Relaxed structures from a DFT study of gaseous InMe2(OSiH3); name: dimethyl(siloxo)indium

They can include metastable forms and fragments. An ion may have rearranged or come apart. Learned potentials proposed many of the starting structures.

The neutral form of InMe2(OSiH3) (2 C, 9 H, 1 In, 1 O and 1 Si atoms, singlet), relaxed in ωB97X-D3(BJ):
14
pbc="F F F"
In 0.447 -0.433 0.478
C 0.342 -1.392 2.367
H -0.475 -2.129 2.348
H 1.277 -1.898 2.644
H 0.097 -0.642 3.135
C 1.785 -0.102 -1.139
H 1.924 0.981 -1.279
H 1.343 -0.501 -2.064
H 2.765 -0.572 -0.977
Si -1.901 1.334 -1.098
O -1.328 0.447 0.128
H -2.356 2.677 -0.632
H -0.861 1.562 -2.151
H -3.059 0.668 -1.761

The cation of InMe2(OSiH3) (2 C, 9 H, 1 In, 1 O and 1 Si atoms, charge +1, doublet), relaxed in ωB97X-D3(BJ):
14
pbc="F F F"
In -0.282 -0.263 0.851
C 0.428 -1.421 2.435
H 0.627 -2.434 2.059
H 1.353 -0.962 2.81
H -0.342 -1.442 3.219
C 1.555 -0.343 -0.823
H 1.705 0.742 -0.882
H 0.971 -0.813 -1.624
H 2.306 -0.947 -0.303
Si -1.681 1.605 -1.596
O -1.463 0.847 -0.129
H -2.047 3.012 -1.332
H -0.395 1.535 -2.343
H -2.735 0.883 -2.342

The anion of InMe2(OSiH3) (2 C, 9 H, 1 In, 1 O and 1 Si atoms, charge -1, doublet), relaxed in ωB97X-D3(BJ):
14
pbc="F F F"
In -0.199 -0.103 1.184
C 1.822 0.415 0.437
H 1.726 1.051 -0.462
H 2.4 0.969 1.197
H 2.39 -0.488 0.161
C -1.53 1.638 1.465
H -1.198 2.274 2.304
H -1.529 2.244 0.541
H -2.565 1.312 1.663
Si -0.278 -1.835 -1.659
O -1.06 -1.03 -0.53
H 0.451 -0.972 -2.655
H 0.769 -2.79 -1.147
H -1.198 -2.685 -2.497
